Relaxed structures: amorphous Zr90Al10 oxynitride with 25% N

A learned potential made each cell by melting and quenching, and DFT then relaxed it at 0 K.

A cell of the glass, with its volume free (Al4N16O48Zr33), relaxed in r2SCAN+rVV10:
101
Lattice="10.8136 0 0 0 10.8136 0 0 0 10.8136" pbc="T T T"
O 8.832 4.386 0.005
Zr 4.316 7.903 0.043
O 7.514 10.283 0.121
Zr 0.933 10.269 0.256
Zr 1.644 5.77 0.544
Zr 10.127 2.905 0.68
O 9.94 9.287 0.775
Zr 4.487 3.267 0.862
Zr 7.253 5.334 0.925
O 8.064 7.336 0.909
O 4.569 9.737 0.995
N 5.519 6.668 1.061
Zr 8.934 0.23 1.534
N 5.48 1.495 1.493
O 2.891 7.107 1.531
O 0.519 4.348 1.619
O 8.436 2.341 1.733
O 3.011 2.056 1.804
O 0.025 1.148 1.901
O 6.036 4.132 2.144
N 1.912 9.927 2.142
O 0.375 6.959 2.162
O 3.352 4.507 2.288
Zr 9.244 7.878 2.402
Zr 3.767 0.222 2.469
O 8.629 5.506 2.545
Zr 4.544 6.046 2.736
O 7.457 0.262 2.926
Zr 6.758 2.229 3.075
Zr 1.859 8.116 3.238
O 9.725 9.767 3.192
Zr 10.776 5.225 3.512
Zr 0.585 0.32 3.743
Zr 2.876 3.042 3.687
O 7.48 8.364 3.737
N 3.717 7.655 3.991
O 4.872 10.202 3.976
O 2.417 1.067 4.108
N 4.863 2.368 4.215
O 9.594 6.964 4.199
O 1.045 3.6 4.307
N 5.778 5.922 4.436
Zr 7.826 5.676 4.523
N 9.766 1.096 4.743
Zr 5.676 8.28 4.706
Zr 8.306 10.363 4.737
O 7.241 3.649 4.78
O 9.573 4.397 4.947
N 1.159 6.391 4.941
O 1.356 9.429 4.884
O 7.222 1.23 5.333
N 3.321 4.546 5.33
Zr 5.147 0.749 5.56
Zr 5.263 3.997 5.624
Zr 3.184 6.598 5.792
Zr 8.911 2.548 5.88
O 9.37 9.182 6.016
Zr 10.122 7.163 6.161
O 6.191 9.787 6.192
Zr 1.2 4.287 6.321
N 8.036 6.561 6.387
Al 2.023 9.841 6.49
N 5.029 7.461 6.552
N 3.579 0.014 6.724
O 10.695 2.839 6.842
O 5.262 2.226 7.084
O 10.529 5.461 7.256
O 2.686 8.396 7.35
O 0.816 10.756 7.386
O 2.18 5.865 7.532
Al 10.083 9.829 7.489
O 9.275 0.849 7.637
Zr 4.707 9.179 7.65
N 5.309 4.772 7.706
Zr 6.503 6.511 7.705
O 0.161 8.186 7.739
N 2.322 3.073 7.828
O 8.205 3.667 7.956
Zr 3.344 1.318 8.383
Zr 0.253 1.757 8.543
Zr 6.393 3.126 8.68
Zr 3.368 4.69 8.662
Al 1.578 7.521 8.738
O 8.88 9.518 8.793
Zr 9.602 5.029 8.971
Al 8.518 0.423 9.226
O 6.953 1.196 9.174
O 8.077 6.439 9.235
N 5.904 8.185 9.211
O 4.297 10.429 9.286
O 0.044 3.503 9.63
O 1.793 0.914 9.719
O 3.088 6.694 9.672
O 4.597 2.214 9.78
O 0.469 6.269 9.812
Zr 7.81 8.345 10.019
O 1.68 8.813 10.042
N 9.876 1.04 10.324
O 6.073 4.194 10.379
Zr 5.648 0.345 10.64
O 2.9 4.287 10.592

A cell of the glass, with its volume free (Al4N16O48Zr33), relaxed in r2SCAN+rVV10:
101
Lattice="10.9086 0 0 0 10.9086 0 0 0 10.9086" pbc="T T T"
O 10.148 7.144 0.146
Zr 7.647 0.461 0.29
Zr 0.499 9.931 0.272
O 5.882 4.177 0.522
Al 8.576 6.584 0.614
Zr 6.251 8.411 0.621
O 4.274 8.838 0.56
N 8.829 2.191 0.715
O 8.524 4.837 0.781
Zr 2.667 1.919 0.936
N 9.378 10.334 0.878
N 2.909 6.132 0.957
O 0.623 2.52 1.123
Zr 0.808 6.481 1.352
N 1.554 8.524 1.38
O 3.81 0.312 1.609
Zr 4.349 4.83 1.699
O 6.448 1.546 1.804
Zr 7.474 3.321 1.929
O 7.967 7.423 2.011
O 6.834 9.886 2.009
Zr 3.483 7.894 2.136
O 0.758 10.87 2.131
O 5.367 6.92 2.151
Zr 10.144 1.44 2.316
O 3.441 3.163 2.442
Zr 8.807 9.331 2.61
O 0.322 5.203 2.749
Zr 5.267 0.31 3.131
O 6.277 4.598 3.106
Al 1.06 9.252 3.053
O 9.039 3.167 3.225
O 10.468 8.285 3.285
O 4.364 9.365 3.534
Zr 6.886 6.441 3.637
N 9.309 0.012 3.839
O 3.447 5.488 3.776
O 2.193 7.835 3.811
O 0.261 2.079 4.079
Zr 10.574 4.196 4.342
O 4.194 1.636 4.444
Zr 3.305 3.543 4.487
O 8.777 5.71 4.501
O 7.935 8.437 4.491
O 1.504 10.184 4.517
N 6.604 0.679 4.705
Al 2.227 6.317 4.9
O 0.475 6.299 5.187
Zr 0.012 0.427 5.253
Zr 9.844 7.508 5.286
Zr 3.19 9.172 5.328
N 1.612 4.006 5.413
Zr 7.95 10.349 5.413
O 6.349 6.182 5.489
Zr 5.676 2.032 5.915
O 4.664 3.892 5.97
O 10.046 9.412 6.188
O 4.695 10.047 6.233
N 3.225 7.189 6.264
O 9.912 3.727 6.39
O 7.36 3.075 6.516
Zr 8.115 5.074 6.47
O 9.097 0.802 6.663
O 0.928 1.214 6.841
Zr 4.862 5.924 7.004
N 9.238 6.694 7.111
O 2.095 9.623 7.08
Zr 0.943 3.302 7.24
O 7.441 9.564 7.365
O 5.195 1.343 7.716
N 6.754 5.658 7.929
Zr 8.583 2.38 8.067
N 5.188 7.94 8.123
Zr 5.463 10.116 8.112
Zr 3.028 8.225 8.245
Zr 9.464 10.083 8.164
O 2.616 2.424 8.333
O 1.017 5.037 8.256
Zr 7.314 7.591 8.332
Zr 2 0.377 8.488
N 4.175 4.95 8.726
O 10.539 2.437 8.919
Zr 10.382 6.325 8.905
O 9.232 8.321 9.003
Zr 4.542 2.869 9.121
N 9.058 4.605 9.057
N 3.595 10.077 9.111
O 0.333 10.154 9.075
O 8.401 0.64 9.185
O 6.751 2.89 9.151
O 1.65 7.243 9.365
Zr 7.081 4.815 9.801
Zr 2.49 5.304 9.834
N 6.194 10.108 10.26
N 7.203 6.96 10.351
O 4.274 1.432 10.457
O 1.75 0.543 10.583
Zr 10.182 3.442 10.668
O 0.552 5.052 10.75
O 3.221 3.644 10.845
Al 4.332 10.554 10.805

A cell of the glass, with its volume free (Al3N15O46Zr32), relaxed in r2SCAN+rVV10:
96
Lattice="10.7448 0 0 0 10.7448 0 0 0 10.7448" pbc="T T T"
N 4.086 2.118 0.539
Zr 5.983 3.031 0.498
Zr 6.465 6.535 0.481
O 2.197 8.148 0.463
N 6.766 0.975 0.556
Zr 2.009 1.41 0.814
Zr 1.235 6.292 0.779
O 10.224 7.473 0.824
O 4.833 9.302 0.774
N 7.575 8.147 0.886
O 8.091 5.445 1.146
O 8.58 3.04 1.156
Zr 7.977 10.199 1.529
O 4.692 6.825 1.56
Zr 4.924 0.459 1.757
O 2.645 5.008 1.909
O 5.804 4.349 2.044
O 10.735 5.204 2.127
N 2.867 10.615 2.13
Zr 3.406 8.506 2.236
Al 4.324 5.297 2.341
Zr 9.121 6.67 2.447
N 1.116 2.201 2.452
O 9.38 0.496 2.675
Zr 9.455 2.482 2.785
O 6.526 10.323 2.948
O 1.696 7.518 2.962
O 8.862 8.681 3.201
Zr 1.406 4.054 3.289
N 4.673 1.395 3.55
O 7.246 6.469 3.512
N 7.623 2.768 3.807
Zr 2.629 1.081 3.928
N 4.699 8.536 3.993
O 4.616 5.293 4.081
Zr 6.769 8.429 4.116
Zr 6.591 4.519 4.248
O 10.369 3.532 4.315
O 9.872 6.258 4.372
Zr 9.651 10.095 4.462
Zr 6.405 1.352 4.565
O 2.667 3.012 4.637
O 0.774 0.303 4.779
Zr 0.958 7.13 4.826
O 1.858 5.338 4.951
N 7.784 10.434 5.188
N 5.498 3.209 5.6
O 3.173 10.688 5.674
Zr 3.639 4.498 5.755
O 2.289 8.332 5.77
N 10.541 8.816 5.816
Zr 9.831 4.678 5.889
Zr 4.325 8.469 6.004
Al 1.411 9.884 5.995
N 6.588 7.999 6.159
N 7.814 4.827 6.28
O 4.128 6.53 6.543
N 0.096 6.18 6.973
Zr 7.44 9.801 7.094
O 5.256 9.999 7.303
Zr 6.478 3.247 7.399
O 10.626 3.482 7.439
Al 10.298 7.888 7.355
O 7.221 1.338 7.472
Zr 7.218 6.436 7.503
Zr 3.604 0.672 7.556
O 1.571 10.361 7.69
O 2.248 2.056 7.839
N 2.973 4.562 7.764
O 5.756 5.12 7.897
O 8.613 8.123 7.907
O 9.508 0.295 8.033
O 4.815 2.223 8.289
Zr 1 4.949 8.364
Zr 0.376 1.458 8.54
Zr 4.04 6.198 8.629
O 3.499 8.247 8.579
O 0.207 8.218 8.982
O 7.087 9.864 9.173
Zr 8.087 1.086 9.439
Zr 3.442 3.24 9.425
O 5.757 7.314 9.382
O 3.583 10.641 9.448
O 7.25 3.195 9.527
O 8.051 6.083 9.467
Zr 1.874 9.249 9.529
Zr 5.176 9.314 9.547
O 9.682 2.348 9.693
O 2.345 5.887 9.826
O 1.573 2.886 10.087
O 10.689 5.216 10.112
Zr 9.026 8.259 10.064
O 0.996 0.243 10.201
O 4.843 4.61 10.215
Zr 8.941 4.281 10.357
O 9.15 10.197 10.607

A cell of the glass, with its volume free (Al4N16O48Zr33), relaxed in r2SCAN+rVV10:
101
Lattice="10.756 0 0 0 10.756 0 0 0 10.756" pbc="T T T"
Al 3.665 4.622 0.263
Zr 7.002 3.841 0.398
Zr 2.154 7.767 0.437
O 10.627 0.973 0.486
O 4.254 8.298 0.611
Zr 9.203 6.965 0.806
Zr 1.326 2.392 0.973
N 6.911 7.901 1.075
Zr 9.251 10.264 1.094
N 5.247 4.959 1.162
Zr 5.553 9.747 1.216
O 2.452 4.05 1.39
O 0.375 6.467 1.429
O 8.213 5.262 1.504
O 4.446 0.911 1.611
O 7.401 10.51 1.98
O 10.739 3.421 2.181
O 1.821 8.809 2.226
N 7.126 2.647 2.33
N 9.296 8.442 2.348
O 2.995 6.387 2.407
O 1.677 1.25 2.564
Al 4.577 5.59 2.668
Zr 1.118 5.223 2.871
O 9.935 0.215 3.048
N 4.727 9.485 3.083
Zr 7.269 8.007 3.201
Zr 3.279 0.26 3.323
Zr 8.438 4.07 3.262
Zr 0.193 8.795 3.512
O 5.463 6.79 3.622
Zr 3.456 8.024 3.621
Zr 5.556 2.875 3.708
Zr 7.951 0.719 3.821
Zr 0.203 2.05 3.916
O 4.237 4.481 3.95
O 10.044 5.264 3.91
O 1.088 7.054 4.315
O 1.495 3.755 4.353
O 7.085 9.57 4.379
N 6.874 4.323 4.545
O 2.307 9.541 4.537
N 9.055 2.496 4.552
N 3.912 1.577 4.687
O 8.539 7.368 4.684
O 6.498 1.603 5.03
O 10.557 9.101 5.506
O 8.738 0.101 5.64
N 1.032 1.367 5.624
Zr 5.325 5.485 5.56
O 3.739 7.44 5.585
Zr 10.022 6.214 5.731
Zr 2.521 2.891 5.878
Zr 8.054 8.975 6.114
Zr 7.914 2.995 6.341
O 4.419 3.731 6.309
O 6.45 7.192 6.325
Zr 1.803 8.335 6.302
Zr 4.861 0.887 6.472
Zr 10.492 0.29 6.763
O 6.652 4.556 7.015
N 9.249 4.679 7.045
O 3.702 9.939 7.004
N 0.771 6.671 7.131
O 8.963 7.428 7.146
O 6.266 9.888 7.059
Zr 4.886 8.17 7.328
O 1.648 4.026 7.547
O 4.467 5.89 7.564
O 9.026 1.645 7.71
N 3.419 1.754 7.698
N 6.392 1.931 7.663
N 0.888 9.549 7.743
O 8.829 9.745 8.014
Zr 7.441 6.137 8.079
O 3.008 7.917 8.129
Zr 5.225 3.649 8.299
Zr 2.551 5.916 8.364
O 0.827 1.273 8.483
Zr 7.169 0.27 8.597
Zr 10.283 8.126 8.625
Zr 2.43 10.547 8.637
Al 2.132 2.702 8.799
Zr 10.307 4.904 8.798
O 6.168 7.74 8.89
O 3.349 4.01 9.376
N 6.398 5.092 9.546
N 9.111 6.385 9.489
Zr 9.817 1.859 9.584
O 1.027 6.711 9.649
O 0.678 3.339 9.891
O 8.832 3.562 9.924
O 5.408 10.72 9.963
O 8.284 0.608 10.267
O 2.756 1.583 10.279
O 5.502 2.684 10.264
O 3.419 6.25 10.332
O 2.111 9.499 10.287
O 9.891 8.797 10.544
Al 4.488 1.343 10.659
Zr 5.6 6.815 10.665

A cell of the glass, with its volume free (Al4N16O48Zr33), relaxed in r2SCAN+rVV10:
101
Lattice="10.75 0 0 0 10.75 0 0 0 10.75" pbc="T T T"
O 6.167 7.1 0.087
Zr 0.137 1.545 0.173
O 3.223 9.104 0.345
Zr 4.164 0.282 0.427
O 8.859 4.434 0.403
O 6.007 1.48 0.65
Zr 10.069 6.151 0.574
O 5.726 4.081 0.697
Zr 9.893 9.313 0.713
O 3.502 6.224 0.771
O 1.093 5.27 0.884
Zr 7.018 5.467 1.039
N 5.697 9.555 1.171
Zr 4.558 7.862 1.46
Zr 7.359 0.128 1.59
N 9.113 1.482 1.726
O 3.59 3.617 1.665
O 0.038 7.751 1.766
O 0.539 10.686 1.848
O 1.085 2.568 1.893
O 8.655 6.236 2.085
Zr 5.285 2.65 2.264
N 3.681 0.801 2.423
N 8.679 9.451 2.463
Zr 2.055 4.411 2.585
O 6.119 6.58 2.637
Al 1.8 1.038 2.67
Zr 8.926 3.237 2.8
N 7.012 3.881 2.846
O 3.933 8.384 3.313
O 6.301 0.941 3.353
O 1.518 6.21 3.432
Zr 7.867 7.701 3.366
Al 0.382 7.511 3.455
Zr 9.807 0.186 3.587
Zr 4.822 10.21 3.899
O 3.893 5.348 3.955
N 0.92 0.889 4.326
O 1.912 3.424 4.338
O 9.971 4.266 4.331
Zr 5.991 5.134 4.307
O 6.54 8.94 4.312
O 9.657 7.204 4.404
N 8.888 1.839 4.51
O 5.081 3.021 4.48
Zr 2.894 7.125 4.777
N 1.168 8.518 4.814
O 7.377 6.45 4.993
Zr 6.896 1.93 5.213
O 9.262 9.707 5.306
O 3.449 10.433 5.329
Zr 0.191 2.657 5.394
O 7.284 3.941 5.639
Zr 3.461 3.906 5.687
Zr 9.023 5.456 5.937
Al 10.318 8.199 5.868
Zr 1.487 10.347 5.93
O 5.888 10.742 5.895
O 4.118 8.02 6.135
O 5.174 5.289 6.28
Zr 7.369 9.189 6.265
N 2.61 5.727 6.388
O 0.184 1.093 6.814
O 1.817 3.122 6.82
N 10.728 6.393 6.774
O 10.038 3.782 7.037
O 8.704 7.805 6.96
O 6.797 2.033 7.272
Zr 4.42 9.772 7.257
O 4.253 3.019 7.374
N 0.321 9.124 7.528
Zr 6.269 4.036 7.575
Zr 1.127 4.908 7.703
Zr 4.037 6.509 7.741
O 7.901 10.52 7.749
N 2.676 0.044 7.799
O 8.036 5.182 7.811
O 6.135 8.461 7.803
Zr 9.831 0.136 8.145
Zr 10.11 7.459 8.432
Zr 2.612 2.001 8.514
O 3.485 8.305 8.587
O 5.259 5.283 8.935
Zr 9.106 3.815 9.043
N 2.629 5.426 9.091
Zr 7.099 1.292 9.244
O 5.375 10.565 9.223
O 10.433 5.489 9.3
N 9.198 1.769 9.368
O 0.936 2.856 9.44
O 7.102 3.332 9.38
Zr 1.929 9.531 9.41
O 4.011 2.414 9.935
Zr 6.578 8.896 9.882
O 0.941 7.657 10.042
N 0.014 10.389 9.959
O 2.266 0.679 10.348
Zr 4.06 4.368 10.339
O 8.997 7.653 10.289
Al 2.052 6.371 10.532
N 7.979 10.225 10.469

A cell of the glass, with its volume free (Al3N15O46Zr32), relaxed in r2SCAN+rVV10:
96
Lattice="10.6433 0 0 0 10.6433 0 0 0 10.6433" pbc="T T T"
O 1.754 4.003 0.051
O 8.526 8.576 0.11
Zr 10.061 7.139 0.196
Zr 8.276 10.609 0.336
Zr 8.345 3.719 0.67
O 0.705 8.75 0.925
O 4.991 1.338 1
Zr 2.523 7.614 0.977
N 9.341 5.576 1.239
Zr 3.247 4.684 1.42
Zr 3.186 0.594 1.536
N 10.196 2.876 1.478
O 1.346 6.053 1.653
O 3.716 9.315 1.717
Zr 5.522 8.196 1.861
O 6.788 9.858 1.887
O 4.089 6.661 2.045
O 9.102 0.179 2.203
N 7.186 3.38 2.257
Al 8.386 6.597 2.379
O 6.672 6.651 2.402
O 1.266 0.382 2.556
Zr 0.103 4.71 2.704
Zr 5.837 1.934 2.807
O 1.896 3.595 2.792
N 4.581 3.766 2.895
Zr 10.329 1.566 3.043
N 9.273 8.069 3.035
Zr 0.494 9.175 3.243
O 2.07 7.928 3.404
N 3.908 1.1 3.512
Zr 6.27 4.814 3.458
O 8.515 5.426 3.732
Zr 7.904 9.769 3.71
O 5.667 8.925 4.025
O 7.326 1.066 4.206
Zr 3.139 3.024 4.322
O 10.216 3.13 4.313
O 0.442 5.768 4.429
O 9.898 10.404 4.511
Zr 3.759 9.918 4.582
O 6.275 3.335 4.917
Zr 9.256 6.873 4.936
O 1.804 9.896 4.964
O 3.158 5.043 5.093
Zr 2.141 6.755 5.184
O 5.944 5.911 5.276
O 7.836 8.423 5.401
O 1.736 2.118 5.632
Al 7.372 2.204 5.662
O 0.166 7.964 5.651
O 3.872 7.985 5.696
Zr 5.945 7.793 5.951
O 4.105 2.752 6.216
O 4.326 10.599 6.345
Zr 10.642 3.175 6.358
Zr 0.315 10.073 6.463
Zr 5.016 4.503 6.574
O 8.983 6.052 6.707
N 8.558 3.184 6.763
O 7.018 0.997 6.913
N 10.277 1.233 7.152
O 1.992 7.295 7.238
O 0.693 4.954 7.317
Zr 2.892 1.553 7.359
Al 5.785 0.012 7.701
Zr 10.559 7.025 7.727
Zr 3.366 8.71 7.811
N 5.562 8.81 7.769
N 2.027 10.328 7.766
N 3.909 5.497 7.941
O 6.623 6.466 7.903
Zr 8.034 4.785 8.149
N 6.14 3.762 8.157
N 10.309 9.009 8.213
Zr 8.646 1.509 8.26
O 1.771 2.868 8.394
O 4.633 1.092 8.622
Zr 2.152 4.995 8.865
O 8.943 6.665 9.128
Zr 7.231 8.127 9.091
O 7.271 10.288 9.061
O 9.442 3.385 9.306
Zr 5.227 5.602 9.559
O 0.854 6.554 9.558
Zr 0.924 9.94 9.594
Zr 5.576 2.476 9.788
O 2.749 8.721 9.778
N 9.953 0.658 10
O 7.188 4.899 10.148
Zr 0.509 2.453 10.249
O 7.483 1.894 10.398
O 3.301 6.153 10.402
O 5.866 7.603 10.487
O 1.998 0.98 10.566
N 4.497 3.934 10.578
